Relaxed structures: Pm-3m Ba3SnO(111) on P63/mmc Co(0001)

1 cell of Ba3SnO(111) on 9 of Co(0001), with [01-1] along [11-20]; the film is strained by −3.8% and −3.8% in the plane and +2.6% along its normal. The learned potential PET-MAD placed the film on the substrate, for up to three pairs of terminations. DFT then relaxed up to 6 Å on each side of the interface, with the rest of the substrate held and the rest of the film rigid, and the same atoms of each slab alone.

The strained slab of Pm-3m Ba3SnO(111) alone (12 Ba, 4 O and 4 Sn atoms), relaxed in r2SCAN+rVV10:
20
Lattice="7.3988 0 0 -3.6994 6.4075 0 0 0 24" pbc="T T F"
Ba 4.927 2.12 6.736
Ba -0.593 5.332 6.732
Ba 3.087 5.35 6.732
Sn 1.235 2.134 6.815
O 1.238 6.404 8.098
Sn -2.459 4.267 9.608
Ba -0.606 1.075 9.951
Ba 3.076 1.064 9.956
Ba 1.245 4.264 9.953
O 1.236 2.138 11.479
Sn 1.237 6.406 12.988
Ba -0.621 3.212 13.142
Ba 3.101 3.205 13.145
Ba -2.467 6.404 13.148
O -2.46 4.274 14.649
Sn 1.25 2.141 16.077
Ba -0.655 5.334 16.527
Ba 4.968 2.206 16.561
Ba 3.139 5.306 16.562
O 4.949 0.011 17.26

The interface (12 Ba, 54 Co, 4 O and 4 Sn atoms), relaxed in r2SCAN+rVV10:
74
Lattice="7.3988 0 0 -3.6994 6.4075 0 0 0 35.84" pbc="T T F"
Co 0 1.424 6.835
Co 2.466 1.424 6.835
Co 4.933 1.424 6.835
Co -1.233 3.56 6.835
Co 1.233 3.56 6.835
Co 3.699 3.56 6.835
Co -2.466 5.696 6.835
Co 0 5.696 6.835
Co 2.466 5.696 6.835
Co 1.233 0.712 8.837
Co 3.699 0.712 8.837
Co 6.166 0.712 8.837
Co 0 2.848 8.837
Co 2.466 2.848 8.837
Co 4.933 2.848 8.837
Co -1.233 4.984 8.837
Co 1.233 4.984 8.837
Co 3.699 4.984 8.837
Co 0 1.424 10.838
Co 2.466 1.424 10.838
Co 4.933 1.424 10.838
Co -1.233 3.56 10.838
Co 1.233 3.56 10.838
Co 3.699 3.56 10.838
Co -2.466 5.696 10.838
Co 0 5.696 10.838
Co 2.466 5.696 10.838
Co 1.232 0.713 12.802
Co 3.707 0.712 12.803
Co 6.169 0.716 12.795
Co -0.001 2.844 12.795
Co 2.469 2.849 12.793
Co 4.941 2.843 12.796
Co -1.23 4.977 12.803
Co 1.24 4.98 12.795
Co 3.7 4.98 12.793
Co 1.196 3.541 14.826
Co 3.731 3.542 14.821
Co 2.464 5.737 14.825
Co -0.002 1.425 14.89
Co 2.469 1.417 14.855
Co 4.937 1.427 14.893
Co -1.233 3.555 14.892
Co -2.459 5.697 14.855
Co -0.007 5.7 14.86
Co 2.466 2.903 16.69
Co 1.285 4.954 16.7
Co 3.652 4.956 16.689
Co 1.246 0.705 16.811
Co 3.699 0.706 16.828
Co -1.228 4.989 16.827
Co 6.17 0.709 16.907
Co 0.004 2.845 16.908
Co 4.923 2.854 16.899
O -1.223 6.402 18.277
Sn 6.129 2.151 19.301
Ba 2.423 2.165 19.537
Ba 4.267 5.359 19.53
Ba 0.637 5.32 19.589
O 2.536 4.233 21.304
Ba 4.553 3.082 22.5
Ba 2.587 6.301 22.822
Sn -1.146 6.361 22.793
Ba 0.799 3.161 22.854
O -1.202 2.118 24.376
Ba 0.646 1.045 25.924
Ba 4.353 1.054 25.933
Ba -1.206 4.251 25.924
Sn 2.496 4.252 26.165
O -1.208 6.386 27.773
Sn -1.199 2.11 29.036
Ba 2.494 2.114 29.111
Ba -3.051 5.311 29.116
Ba 0.65 5.31 29.099

The strained slab of Pm-3m Ba3SnO(111) alone (12 Ba, 4 O and 4 Sn atoms), relaxed in r2SCAN+rVV10:
20
Lattice="7.3988 0 0 -3.6994 6.4075 0 0 0 24" pbc="T T F"
O -1.594 6.246 6.735
Ba 3.87 5.161 6.872
Ba 2.207 2.008 7.679
Ba 0.268 5.244 7.839
Sn 5.997 2.061 7.891
O 2.408 4.25 9.299
Ba 6.268 0.04 10.698
Ba 4.377 3.265 10.7
Ba 0.725 3.25 11.03
Sn 2.546 0.044 11.126
O -1.23 2.136 12.538
Ba 0.617 1.063 14.086
Ba 4.324 1.072 14.095
Ba -1.235 4.269 14.086
Sn 2.468 4.27 14.327
O -1.237 6.404 15.935
Sn -1.228 2.128 17.198
Ba 2.465 2.132 17.272
Ba 0.621 5.327 17.261
Ba 4.319 5.329 17.277
